Relaxed structures from a DFT study of interstitial Si in Si3N4 (P63/m)

They can include metastable forms and reference structures, such as a clean host or a free molecule. Learned potentials proposed many of the starting structures, and made any amorphous part.

A periodic cell (N96Si73), relaxed in HSE06:
169
Lattice="0 -13.173 0 11.4082 -6.5865 0 -3.8027 6.5865 11.6245" pbc="T T T"
N 8.619 -15.339 0.736
Si 5.414 -14.708 0.718
Si 10.012 -14.314 0.733
N 5.219 -12.98 0.72
N 8.984 -11.191 0.727
N 1.384 -11.121 0.716
Si 7.378 -10.528 0.727
Si -0.222 -10.412 0.724
N 4.814 -8.772 0.727
N 7.574 -8.81 0.73
Si 1.612 -8.091 0.731
Si 6.202 -7.743 0.722
N 1.436 -6.371 0.727
N 5.193 -4.616 0.717
Si 3.602 -3.913 0.725
N 1.112 -2.332 0.738
N 3.818 -2.198 0.726
Si 2.426 -1.169 0.73
N 0.014 -8.719 0.756
Si 9.149 -8.183 0.81
N 9.027 -6.422 0.753
N 10.385 -17.563 2.169
Si 7.821 -15.851 2.181
N 6.235 -15.153 2.182
N 2.383 -13.38 2.172
N 9.979 -13.373 2.188
Si 5.175 -12.031 2.171
Si 9.814 -11.652 2.19
Si 2.196 -11.648 2.167
N 3.797 -10.987 2.171
N 6.581 -11.012 2.183
Si 4.012 -9.271 2.181
N 2.437 -8.551 2.185
N 10.022 -8.636 2.219
N 6.201 -6.796 2.174
Si 1.397 -5.438 2.183
Si 8.993 -5.429 2.2
Si 6.016 -5.067 2.174
N 0.003 -4.417 2.19
N 2.803 -4.426 2.184
N 7.612 -4.401 2.181
Si 0.23 -2.712 2.19
N 8.625 -15.353 3.638
Si 5.395 -14.7 3.628
Si 10.024 -14.326 3.637
N 5.208 -12.976 3.621
N 1.368 -11.203 3.625
N 8.973 -11.205 3.64
Si -0.214 -10.494 3.631
Si 7.39 -10.499 3.634
N -0.001 -8.778 3.636
N 4.824 -8.766 3.629
N 7.605 -8.781 3.631
Si 1.592 -8.108 3.634
Si 6.223 -7.741 3.631
N 1.413 -6.384 3.636
N 9.038 -6.386 3.647
N 5.185 -4.615 3.631
Si 3.598 -3.915 3.634
N 1.02 -2.183 3.636
N 3.801 -2.197 3.633
Si 2.42 -1.154 3.629
Si 9.2 -8.117 3.656
Si 5.18 -12.017 5.064
Si 2.207 -11.652 5.078
N 3.799 -10.977 5.068
N 6.581 -10.993 5.082
Si 4.013 -9.261 5.082
N 2.427 -8.558 5.086
N -1.414 -6.791 5.091
N 6.2 -6.788 5.08
Si 1.38 -5.432 5.086
Si 8.992 -5.432 5.096
Si -1.597 -5.067 5.092
Si 6.017 -5.063 5.085
N -0.003 -4.394 5.087
N 2.786 -4.413 5.086
N 7.61 -4.393 5.091
Si 0.212 -2.681 5.091
Si 7.818 -2.676 5.09
N -1.372 -1.975 5.103
N 6.231 -1.975 5.083
N 2.386 -0.206 5.081
N -1.021 2.182 5.086
N 8.623 -15.346 6.545
N 5.21 -12.964 6.506
N 1.369 -11.202 6.53
N 8.971 -11.205 6.544
Si -0.21 -10.493 6.537
Si 7.385 -10.498 6.541
N -0.003 -8.777 6.54
N 4.821 -8.752 6.529
N 7.604 -8.78 6.536
Si 1.589 -8.105 6.537
Si -1.382 -7.738 6.544
Si 6.225 -7.736 6.535
N 1.404 -6.381 6.537
N 9.017 -6.38 6.547
N 5.18 -4.607 6.537
Si 3.59 -3.91 6.539
N 1.025 -2.189 6.538
N 3.803 -2.192 6.544
Si 5.394 -1.514 6.531
Si 2.417 -1.154 6.535
Si 9.198 -8.107 6.55
Si 5.149 -12.005 7.948
N 3.786 -10.956 7.952
N 6.571 -10.992 7.995
Si 4.009 -9.247 7.98
N 2.425 -8.549 7.986
N -1.418 -6.792 8.001
N 6.192 -6.78 7.985
Si 1.375 -5.438 7.992
Si -1.606 -5.065 8.001
Si 6.017 -5.058 7.989
N -0.008 -4.397 7.997
N 2.782 -4.418 7.991
N 7.61 -4.384 7.998
Si 0.217 -2.681 7.993
Si 7.819 -2.67 7.997
N -1.363 -1.968 7.994
N 6.236 -1.965 7.991
N 2.368 -0.207 7.983
Si -2.415 1.162 7.994
Si 2.207 1.522 7.983
N -1.012 2.181 7.992
N 5.049 0.189 9.342
Si 7.379 -10.443 9.441
N 0.008 -8.787 9.448
N 4.816 -8.749 9.427
N 7.62 -8.74 9.413
Si 1.606 -8.118 9.45
Si 6.217 -7.733 9.436
N 1.409 -6.391 9.443
N 5.183 -4.603 9.447
Si 3.586 -3.922 9.445
N 1.029 -2.185 9.443
Si -2.197 -1.505 9.441
Si 5.371 -1.499 9.416
Si 2.427 -1.151 9.441
N -2.376 0.215 9.444
N 1.39 1.97 9.445
Si -0.194 2.669 9.445
Si -1.365 -7.741 9.452
N -2.45 -4.604 9.453
N 3.803 -2.211 9.459
N -2.782 4.409 9.465
Si 5.313 -12.063 10.815
N 3.855 -11.023 10.886
N 6.487 -10.72 10.9
Si 4.053 -9.307 10.893
N 2.452 -8.584 10.894
N -1.382 -6.787 10.904
N 6.177 -6.796 10.896
Si 1.373 -5.446 10.894
Si 6 -5.084 10.897
Si -1.594 -5.046 10.898
N 0.002 -4.392 10.891
N 2.783 -4.432 10.895
N 7.596 -4.427 10.891
Si 0.213 -2.676 10.892
N -1.367 -1.959 10.895
N 6.272 -1.898 10.939
N 2.383 -0.216 10.899
Si -2.402 1.147 10.898
Si 2.252 1.518 10.893
N -1.009 2.173 10.893
Si -3.541 3.838 10.914
Si 7.177 -0.096 11.539

A periodic cell (N96Si73, charge +2), relaxed in HSE06:
169
Lattice="0 -13.173 0 11.4082 -6.5865 0 -3.8027 6.5865 11.6245" pbc="T T T"
Si 11.143 -16.948 0.672
N 8.657 -15.377 0.729
Si 5.412 -14.687 0.722
Si 10.005 -14.282 0.723
N 5.202 -12.966 0.727
N 8.983 -11.189 0.722
Si 7.391 -10.505 0.72
N 7.59 -8.784 0.724
N 0.006 -8.716 0.734
N 4.814 -8.737 0.723
Si 9.181 -8.164 0.721
Si 1.62 -8.068 0.727
Si 6.221 -7.732 0.723
N 1.431 -6.364 0.728
N 9.067 -6.389 0.739
N 5.172 -4.625 0.726
Si 3.592 -3.922 0.726
N 1.042 -2.187 0.733
N 3.829 -2.206 0.731
Si 2.468 -1.185 0.715
N 1.264 -11.321 0.774
Si 0.023 0.365 1.543
N 10.451 -17.711 2.137
Si 7.811 -15.821 2.181
N 6.241 -15.119 2.179
N 2.395 -13.356 2.171
N 9.981 -13.367 2.183
Si 5.219 -12.023 2.178
Si 2.309 -11.607 2.225
Si 9.81 -11.641 2.182
N 6.602 -11 2.178
N 3.849 -10.947 2.169
Si 4.032 -9.224 2.182
N 2.419 -8.581 2.176
N 10.021 -8.601 2.177
N 6.23 -6.781 2.18
Si 1.39 -5.43 2.186
Si 8.867 -5.45 2.198
Si 5.985 -5.063 2.183
N 0.003 -4.404 2.181
N 2.783 -4.402 2.183
N 7.579 -4.365 2.176
Si 0.221 -2.706 2.184
N 8.643 -15.373 3.627
Si 5.399 -14.687 3.636
Si 10.022 -14.32 3.633
N 5.203 -12.963 3.629
N 1.375 -11.229 3.626
N 8.984 -11.194 3.637
Si 7.397 -10.5 3.636
N -0.005 -8.789 3.602
N 7.601 -8.784 3.631
N 4.82 -8.739 3.635
Si 1.595 -8.103 3.634
Si 9.192 -8.136 3.639
Si 6.231 -7.734 3.64
N 1.412 -6.386 3.632
N 9.029 -6.391 3.624
N 5.173 -4.615 3.637
Si 3.59 -3.909 3.638
N 1.013 -2.157 3.626
N 3.807 -2.19 3.623
Si 2.431 -1.161 3.649
Si -0.193 -10.486 3.662
Si 5.184 -12.016 5.086
Si 2.22 -11.661 5.112
N 3.8 -10.974 5.073
N 6.584 -10.997 5.082
Si 4.013 -9.255 5.088
N 2.418 -8.568 5.082
N -1.407 -6.792 5.082
N 6.209 -6.788 5.088
Si 1.383 -5.432 5.089
Si 8.985 -5.44 5.096
Si -1.588 -5.064 5.087
Si 6.013 -5.066 5.091
N 0.004 -4.389 5.083
N 2.781 -4.405 5.085
N 7.611 -4.397 5.074
Si 0.213 -2.674 5.092
Si 7.82 -2.68 5.086
N -1.373 -1.971 5.087
N 6.238 -1.968 5.081
N 2.394 -0.207 5.089
N -1.011 2.163 5.078
N 8.629 -15.356 6.535
N 5.208 -12.969 6.534
N 1.372 -11.205 6.543
N 8.98 -11.203 6.538
Si -0.211 -10.498 6.547
Si 7.395 -10.498 6.532
N -0.001 -8.784 6.529
N 4.82 -8.76 6.537
N 7.605 -8.783 6.54
Si 1.591 -8.106 6.54
Si 9.197 -8.112 6.543
Si -1.381 -7.742 6.536
Si 6.226 -7.74 6.54
N 1.408 -6.382 6.539
N 9.021 -6.385 6.541
N 5.178 -4.614 6.538
Si 3.592 -3.912 6.54
N 1.018 -2.173 6.542
N 3.806 -2.196 6.536
Si 5.397 -1.522 6.537
Si 2.425 -1.16 6.548
Si 5.181 -12.021 7.984
N 3.802 -10.979 7.993
N 6.584 -11 7.984
Si 4.013 -9.262 7.989
N 2.429 -8.554 7.992
N -1.411 -6.793 7.99
N 6.196 -6.791 7.992
Si 1.38 -5.431 7.991
Si -1.591 -5.069 7.986
Si 6.012 -5.065 7.991
N -0.003 -4.391 8.003
N 2.781 -4.41 7.991
N 7.606 -4.394 7.991
Si 0.21 -2.675 7.995
Si 7.818 -2.679 7.987
N -1.378 -1.977 7.997
N 6.236 -1.968 7.989
N 2.396 -0.206 7.996
Si -2.422 1.153 7.994
Si 2.212 1.518 7.998
N -1.02 2.176 7.993
Si 7.392 -10.493 9.42
N 0.005 -8.78 9.449
N 4.828 -8.772 9.445
Si 1.596 -8.102 9.444
Si -1.379 -7.751 9.431
Si 6.22 -7.737 9.44
N 1.397 -6.378 9.449
N 5.177 -4.607 9.443
Si 3.588 -3.911 9.441
Si -2.214 -1.519 9.444
Si 5.399 -1.526 9.439
Si 2.425 -1.157 9.446
N -2.391 0.204 9.449
N 5.222 0.205 9.446
N 1.376 1.972 9.448
Si -0.209 2.677 9.444
N -2.782 4.409 9.443
N 7.601 -8.783 9.456
N -2.44 -4.629 9.452
N 1.017 -2.176 9.452
N 3.806 -2.195 9.45
Si 5.168 -12.018 10.88
N 3.802 -10.98 10.913
N 6.585 -10.994 10.897
Si 4.019 -9.262 10.893
N 2.443 -8.548 10.899
N -1.422 -6.806 10.904
N 6.183 -6.78 10.891
Si 1.374 -5.431 10.898
Si -1.592 -5.094 10.875
Si 6.012 -5.053 10.891
N -0.026 -4.391 10.932
N 2.771 -4.406 10.896
N 7.608 -4.39 10.901
Si 0.207 -2.67 10.899
Si 7.828 -2.682 10.892
N -1.391 -1.99 10.905
N 6.243 -1.964 10.902
N 2.413 -0.201 10.898
Si -2.417 1.163 10.893
Si 2.206 1.519 10.896
N -1.019 2.185 10.897

A periodic cell (N96Si73, charge +3, net moment 1 μB), relaxed in HSE06:
169
Lattice="0 -13.173 0 11.4082 -6.5865 0 -3.8027 6.5865 11.6245" pbc="T T T"
Si 11.117 -17.047 0.729
N 8.674 -15.39 0.729
Si 5.601 -14.839 0.726
Si 10.038 -14.319 0.729
Si 3.362 -13.863 0.728
N 4.971 -13.048 0.724
N 1.32 -11.257 0.728
N 8.984 -11.209 0.727
Si 7.408 -10.508 0.724
N 0.009 -8.779 0.729
N 7.585 -8.8 0.724
N 4.821 -8.742 0.724
Si 1.594 -8.103 0.727
Si 9.17 -8.131 0.728
Si 6.23 -7.729 0.724
N 1.439 -6.384 0.727
N 9.013 -6.403 0.73
N 5.198 -4.601 0.727
Si 3.603 -3.93 0.728
N 3.971 -2.218 0.728
N 0.893 -2.09 0.729
Si 0.93 -0.351 0.728
N 2.313 -13.329 2.054
N 10.379 -17.596 2.187
Si 7.901 -15.883 2.206
N 6.339 -15.108 2.213
N 10.001 -13.386 2.186
Si 5.184 -11.987 2.232
Si 9.812 -11.668 2.181
Si 2.217 -11.492 2.224
N 6.598 -11.051 2.161
N 3.817 -10.951 2.161
Si 4.028 -9.212 2.18
N 2.411 -8.602 2.177
N 10 -8.571 2.192
N 6.2 -6.791 2.18
Si 8.977 -5.461 2.192
Si 1.393 -5.435 2.178
Si 6.023 -5.069 2.186
N 0.002 -4.409 2.168
N 2.777 -4.377 2.17
N 7.616 -4.404 2.185
Si 0.155 -2.712 2.197
Si 5.418 -14.694 3.643
N 5.166 -12.971 3.626
N 1.353 -11.197 3.644
N 8.981 -11.211 3.63
Si 7.398 -10.516 3.638
N 0.007 -8.779 3.636
N 4.819 -8.756 3.632
N 7.587 -8.801 3.626
Si 1.594 -8.106 3.64
Si 6.226 -7.738 3.637
N 1.43 -6.381 3.624
N 9.01 -6.394 3.646
N 5.184 -4.596 3.629
Si 3.597 -3.909 3.627
N 0.993 -2.154 3.61
N 3.808 -2.172 3.569
Si 2.403 -1.184 3.634
N 8.67 -15.373 3.659
Si 10.043 -14.32 3.651
Si -0.245 -10.481 3.651
Si 9.173 -8.118 3.65
Si 5.17 -12.018 5.101
Si 2.205 -11.65 5.102
N 3.793 -10.977 5.068
N 6.581 -11.016 5.079
Si 4.012 -9.257 5.087
N 2.426 -8.561 5.086
N -1.396 -6.787 5.102
N 6.197 -6.787 5.082
Si 1.386 -5.426 5.076
Si 8.98 -5.437 5.099
Si -1.587 -5.064 5.086
Si 6.014 -5.063 5.089
N 0.004 -4.384 5.073
N 2.784 -4.394 5.074
N 7.605 -4.39 5.095
Si 0.198 -2.668 5.091
Si 7.83 -2.679 5.101
N -1.386 -1.977 5.091
N 6.242 -1.962 5.085
N 2.384 -0.206 5.053
N -1.025 2.176 5.099
N 5.195 -12.973 6.538
N 1.368 -11.205 6.543
N 8.976 -11.208 6.536
Si -0.215 -10.494 6.55
Si 7.388 -10.501 6.534
N 4.825 -8.765 6.531
N 7.601 -8.787 6.536
Si 1.594 -8.103 6.536
Si 9.19 -8.107 6.545
Si 6.226 -7.738 6.534
N 1.405 -6.378 6.528
N 5.178 -4.611 6.54
Si 3.593 -3.913 6.535
N 1.017 -2.17 6.532
N 3.799 -2.195 6.519
Si 5.391 -1.523 6.537
Si 2.421 -1.154 6.531
N 8.626 -15.338 6.555
N 0.003 -8.778 6.564
Si -1.377 -7.738 6.553
N 9.018 -6.381 6.553
Si 5.174 -12.026 7.991
N 3.799 -10.978 7.989
N 6.58 -11.008 7.985
Si 4.027 -9.267 7.982
N 2.439 -8.547 7.991
N -1.413 -6.79 8.03
N 6.204 -6.787 7.987
Si 1.372 -5.427 7.969
Si -1.596 -5.062 7.977
Si 6.018 -5.064 7.989
N -0.007 -4.388 8.001
N 2.78 -4.422 7.99
N 7.61 -4.384 8.012
Si 0.207 -2.668 7.984
Si 7.806 -2.67 7.992
N -1.379 -1.978 7.994
N 6.221 -1.976 7.99
N 2.393 -0.203 7.983
Si -2.417 1.159 8
Si 2.21 1.523 7.993
N -1.021 2.197 8.009
Si 7.36 -10.482 9.431
N 4.867 -8.79 9.424
N 7.611 -8.78 9.45
Si 1.616 -8.106 9.433
Si -1.4 -7.77 9.449
Si 6.239 -7.734 9.433
N 1.367 -6.382 9.444
N -2.449 -4.61 9.435
N 5.179 -4.623 9.447
Si 3.597 -3.929 9.434
N 1.016 -2.168 9.439
N 3.785 -2.214 9.443
Si -2.21 -1.52 9.439
Si 5.371 -1.533 9.432
Si 2.423 -1.152 9.434
N 5.203 0.191 9.441
N 0.006 -8.757 9.513
N -2.371 0.205 9.456
N 1.38 1.989 9.451
Si -0.207 2.679 9.455
N -2.81 4.434 9.473
Si 1.382 -5.4 10.841
N 3.813 -10.992 10.898
N 6.577 -11.011 10.895
Si 4.098 -9.297 10.876
N 2.536 -8.521 10.864
N 6.197 -6.799 10.898
Si 6.009 -5.082 10.896
Si -1.586 -4.905 10.856
N 2.796 -4.464 10.912
N 0.015 -4.364 10.912
N 7.608 -4.41 10.913
Si 7.761 -2.713 10.885
Si 0.225 -2.625 10.893
N -1.392 -2.016 10.902
N 6.198 -1.985 10.889
N 2.397 -0.205 10.891
Si 5.173 1.125 10.894
Si -2.41 1.151 10.901
Si 2.22 1.517 10.893
N -1.026 2.21 10.911
N -1.49 -6.742 11.027

A periodic cell (N96Si73, charge -4), relaxed in HSE06:
169
Lattice="0 -13.173 0 11.4082 -6.5865 0 -3.8027 6.5865 11.6245" pbc="T T T"
Si 9.33 -8.074 0.559
Si 11.149 -17.05 0.708
N 8.622 -15.296 0.744
Si 5.421 -14.68 0.719
Si 10.038 -14.268 0.695
N 5.223 -12.954 0.724
N 1.353 -11.182 0.717
Si 7.416 -10.474 0.737
N 4.846 -8.76 0.73
N 7.641 -8.771 0.733
Si 1.607 -8.126 0.73
Si 6.293 -7.723 0.724
N 1.488 -6.409 0.741
N 5.204 -4.596 0.731
Si 3.609 -3.914 0.727
N 3.844 -2.198 0.73
Si 2.423 -1.21 0.731
N 8.895 -11.35 0.805
N 0.01 -8.756 0.753
N 8.673 -6.337 0.828
N 1.17 -2.377 0.79
N 10.36 -17.582 2.173
Si 7.817 -15.801 2.187
N 6.234 -15.097 2.191
N 2.383 -13.387 2.169
N 10.041 -13.399 2.211
Si 5.184 -12.009 2.174
Si 2.194 -11.659 2.156
Si 9.796 -11.687 2.196
N 3.79 -10.983 2.167
N 6.558 -10.966 2.195
Si 4.033 -9.266 2.169
N 2.439 -8.579 2.192
N 10.055 -8.57 2.173
N 6.144 -6.78 2.198
Si 1.385 -5.443 2.171
Si 8.909 -5.408 2.188
Si 6.014 -5.051 2.184
N -0.012 -4.429 2.211
N 2.81 -4.446 2.189
Si 0.214 -2.709 2.168
N 7.571 -4.319 2.262
Si 5.386 -14.684 3.641
Si 10.042 -14.338 3.644
N 5.2 -12.96 3.627
N 1.362 -11.217 3.617
Si -0.227 -10.515 3.616
Si 7.391 -10.489 3.634
N 4.824 -8.767 3.636
N 7.608 -8.776 3.634
Si 1.596 -8.118 3.633
Si 9.21 -8.099 3.581
Si 6.227 -7.737 3.626
N 1.418 -6.392 3.639
N 8.997 -6.37 3.648
N 5.171 -4.608 3.645
Si 3.588 -3.915 3.634
N 1.024 -2.203 3.643
N 3.796 -2.195 3.629
Si 2.405 -1.166 3.621
N 8.624 -15.327 3.651
N 8.959 -11.232 3.662
N 0.008 -8.801 3.653
Si 5.176 -12.017 5.08
Si 2.205 -11.655 5.069
N 3.794 -10.975 5.056
N 6.576 -10.992 5.09
Si 4.015 -9.261 5.085
N 2.428 -8.556 5.093
N -1.395 -6.802 5.103
N 6.206 -6.793 5.082
Si 1.374 -5.432 5.083
Si 8.976 -5.438 5.093
Si -1.602 -5.08 5.101
Si 6.009 -5.067 5.087
N -0.012 -4.398 5.098
N 2.773 -4.408 5.086
N 7.599 -4.389 5.102
Si 0.201 -2.679 5.08
Si 7.805 -2.67 5.092
N -1.377 -1.968 5.07
N 6.223 -1.955 5.093
N 2.377 -0.208 5.071
N -1.025 2.17 5.081
N 8.628 -15.367 6.531
N 5.19 -12.954 6.52
N 1.371 -11.194 6.512
Si -0.215 -10.505 6.532
N -0.002 -8.785 6.545
N 7.615 -8.801 6.525
N 4.826 -8.741 6.523
Si 1.585 -8.101 6.544
Si 9.204 -8.118 6.527
Si 6.246 -7.747 6.534
N 1.403 -6.376 6.537
N 9.023 -6.393 6.541
N 5.156 -4.639 6.524
Si 3.586 -3.902 6.542
N 1.017 -2.188 6.529
N 3.8 -2.187 6.527
Si 2.414 -1.154 6.533
N 8.965 -11.227 6.553
Si 7.38 -10.513 6.554
Si -1.393 -7.753 6.554
Si 5.404 -1.51 6.586
N 3.768 -10.905 7.902
Si 5.107 -11.993 7.982
N 6.557 -10.995 7.998
Si 4.018 -9.215 7.988
N 2.435 -8.511 7.987
N -1.414 -6.802 8.006
N 6.238 -6.811 7.969
Si 1.381 -5.423 7.995
Si -1.609 -5.075 8.015
Si 5.993 -5.099 7.986
N -0.013 -4.399 7.997
N 2.754 -4.38 7.98
N 7.593 -4.427 7.972
Si 0.227 -2.681 7.997
Si 7.818 -2.707 8.004
N -1.365 -1.994 7.976
N 6.25 -1.982 7.993
N 2.338 -0.194 7.961
Si -2.419 1.144 8.002
Si 2.211 1.535 7.977
N -0.991 2.141 7.978
N 4.866 0.251 9.34
N 0.042 -8.785 9.443
N 7.616 -8.756 9.422
N 4.821 -8.71 9.431
Si -1.379 -7.797 9.443
N 1.422 -6.368 9.446
N 5.091 -4.764 9.376
Si 3.613 -3.888 9.438
N 1.043 -2.174 9.436
N 3.839 -2.185 9.433
Si -2.196 -1.539 9.437
Si 2.489 -1.137 9.438
N -2.315 0.178 9.432
N 1.402 1.99 9.43
Si -0.193 2.672 9.44
N -2.632 4.21 9.382
Si 7.346 -10.463 9.463
Si 1.619 -8.093 9.459
Si 6.236 -7.681 9.482
N -2.45 -4.596 9.453
Si 5.526 -1.486 9.607
N 3.819 -10.967 10.896
N 6.437 -10.742 10.898
Si 4.064 -9.282 10.9
N 2.466 -8.535 10.9
N -1.359 -6.824 10.899
N 6.235 -6.72 10.901
Si 1.394 -5.411 10.897
Si -1.616 -5.09 10.897
Si 6.039 -4.744 10.902
N 7.749 -4.451 10.902
N -0.012 -4.397 10.896
N 2.777 -4.382 10.9
N 5.992 -2.916 10.9
Si 0.24 -2.675 10.895
Si 7.767 -2.651 10.898
N -1.359 -1.987 10.896
Si 7.111 -0.438 10.893
N 2.337 -0.199 10.893
Si 5.242 1.048 10.897
Si -2.349 1.116 10.898
Si 2.25 1.532 10.894
N -0.928 2.116 10.896

A periodic cell (N96Si73, charge -3, net moment 1 μB), relaxed in HSE06:
169
Lattice="0 -13.173 0 11.4082 -6.5865 0 -3.8027 6.5865 11.6245" pbc="T T T"
N 8.59 -15.31 0.735
Si 5.388 -14.69 0.723
Si 10.027 -14.338 0.723
N 5.264 -12.96 0.735
N 8.963 -11.255 0.736
N 1.374 -11.177 0.718
Si -0.233 -10.482 0.72
Si 7.402 -10.497 0.723
N 4.826 -8.738 0.744
Si 1.605 -8.122 0.731
Si 9.193 -8.138 0.72
Si 6.229 -7.726 0.731
N 1.43 -6.4 0.744
N 8.991 -6.398 0.718
N 5.153 -4.628 0.744
Si 3.574 -3.919 0.731
N 1.043 -2.191 0.718
Si 2.449 -1.146 0.72
N 0.009 -8.774 0.759
N 7.593 -8.782 0.759
N 3.807 -2.21 0.759
N 10.392 -17.594 2.189
Si 7.81 -15.846 2.179
N 6.222 -15.153 2.181
N 2.387 -13.379 2.189
N 10.011 -13.385 2.181
Si 5.19 -12.016 2.179
Si 2.202 -11.653 2.167
Si 9.817 -11.663 2.179
N 3.802 -10.982 2.184
N 6.585 -10.988 2.181
Si 4.02 -9.265 2.181
N 2.435 -8.566 2.193
N 10.039 -8.553 2.189
N 6.199 -6.785 2.193
Si 1.376 -5.439 2.18
Si 8.989 -5.443 2.167
Si 6.012 -5.062 2.18
N -0.001 -4.391 2.184
N 2.775 -4.415 2.193
N 7.608 -4.393 2.184
Si 0.218 -2.67 2.167
N 8.621 -15.349 3.632
Si 5.394 -14.694 3.63
Si 10.027 -14.332 3.63
N 5.216 -12.968 3.632
N 1.376 -11.201 3.63
N 8.98 -11.209 3.632
Si -0.214 -10.505 3.633
Si 7.397 -10.501 3.63
N -0.003 -8.788 3.632
N 4.825 -8.762 3.636
N 7.611 -8.785 3.632
Si 1.588 -8.115 3.635
Si 9.202 -8.109 3.633
Si 6.232 -7.744 3.635
N 1.409 -6.388 3.636
N 9.011 -6.385 3.63
N 5.174 -4.617 3.636
Si 3.588 -3.908 3.635
N 1.023 -2.18 3.63
N 3.801 -2.193 3.633
Si 2.42 -1.152 3.633
Si 5.189 -12.028 5.096
Si 2.212 -11.648 5.084
N 3.808 -10.978 5.081
N 6.591 -11.004 5.072
Si 4.01 -9.259 5.088
N 2.421 -8.568 5.083
N -1.414 -6.795 5.072
N 6.208 -6.796 5.083
Si 1.387 -5.433 5.088
Si 8.98 -5.437 5.084
Si -1.601 -5.069 5.096
Si 6.012 -5.074 5.088
N -0.001 -4.398 5.081
N 2.78 -4.402 5.083
N 7.602 -4.389 5.081
Si 0.217 -2.681 5.084
Si 7.821 -2.668 5.096
N -1.366 -1.978 5.076
N 6.232 -1.967 5.072
N 2.395 -0.197 5.076
N -1.028 2.169 5.076
N 8.648 -15.363 6.545
N 5.19 -12.984 6.545
N 1.352 -11.213 6.521
N 8.98 -11.179 6.545
Si -0.227 -10.507 6.536
Si 7.373 -10.481 6.543
N 0.005 -8.798 6.506
N 7.615 -8.773 6.506
N 4.788 -8.722 6.532
Si 1.586 -8.106 6.543
Si 9.211 -8.12 6.536
Si 6.225 -7.75 6.543
Si -1.353 -7.734 6.543
N 1.463 -6.375 6.532
N 9.033 -6.399 6.521
N 5.158 -4.669 6.532
Si 3.598 -3.91 6.543
N 1.024 -2.154 6.521
N 3.789 -2.196 6.506
Si 5.389 -1.551 6.543
Si 2.425 -1.139 6.536
N 6.44 -10.864 7.91
N -1.218 -6.734 7.91
N 6.187 -2.168 7.91
Si 5.107 -11.975 7.982
N 3.73 -10.934 7.951
Si 3.979 -9.234 7.995
N 2.384 -8.545 8.003
N 6.206 -6.839 8.003
Si 1.425 -5.418 7.995
Si 6.006 -5.114 7.995
Si -1.513 -5.025 7.982
N 7.602 -4.48 7.952
N 0.077 -4.353 7.952
N 2.819 -4.382 8.003
Si 7.815 -2.766 7.982
Si 0.252 -2.641 8
N -1.347 -1.962 7.978
N 2.372 -0.189 7.979
Si -2.411 1.1 8
Si 2.161 1.535 8
N -1.024 2.144 7.978
Si 7.605 -13.175 9.442
Si 7.397 -10.841 9.444
N 7.594 -8.915 9.445
N -0.107 -8.709 9.445
N 4.773 -8.738 9.446
Si 1.493 -8.092 9.445
Si 6.26 -7.837 9.445
Si -1.676 -7.575 9.443
N 1.457 -6.354 9.445
N 5.179 -4.674 9.446
N -2.192 -4.383 9.444
Si 3.656 -3.837 9.445
N 1.078 -2.142 9.445
N 3.922 -2.143 9.445
Si -2.248 -1.636 9.445
Si 5.688 -1.351 9.444
Si 2.539 -1.132 9.445
N -2.392 0.134 9.445
N 4.89 0.29 9.444
N 1.315 2.002 9.445
Si -0.29 2.762 9.445
N -2.698 4.087 9.444
Si 5.106 -11.975 10.906
N 3.729 -10.934 10.938
Si 3.978 -9.234 10.896
N 2.384 -8.544 10.887
N 6.206 -6.84 10.888
Si 1.425 -5.418 10.896
Si 6.006 -5.115 10.897
Si -1.514 -5.024 10.906
N 7.603 -4.481 10.938
N 0.077 -4.352 10.938
N 2.819 -4.382 10.887
Si 7.816 -2.767 10.906
Si 0.252 -2.641 10.89
N -1.347 -1.963 10.913
N 2.372 -0.189 10.913
Si -2.411 1.1 10.89
Si 2.16 1.535 10.89
N -1.024 2.145 10.912
N 6.44 -10.866 10.977
N -1.22 -6.734 10.977
N 6.188 -2.167 10.977
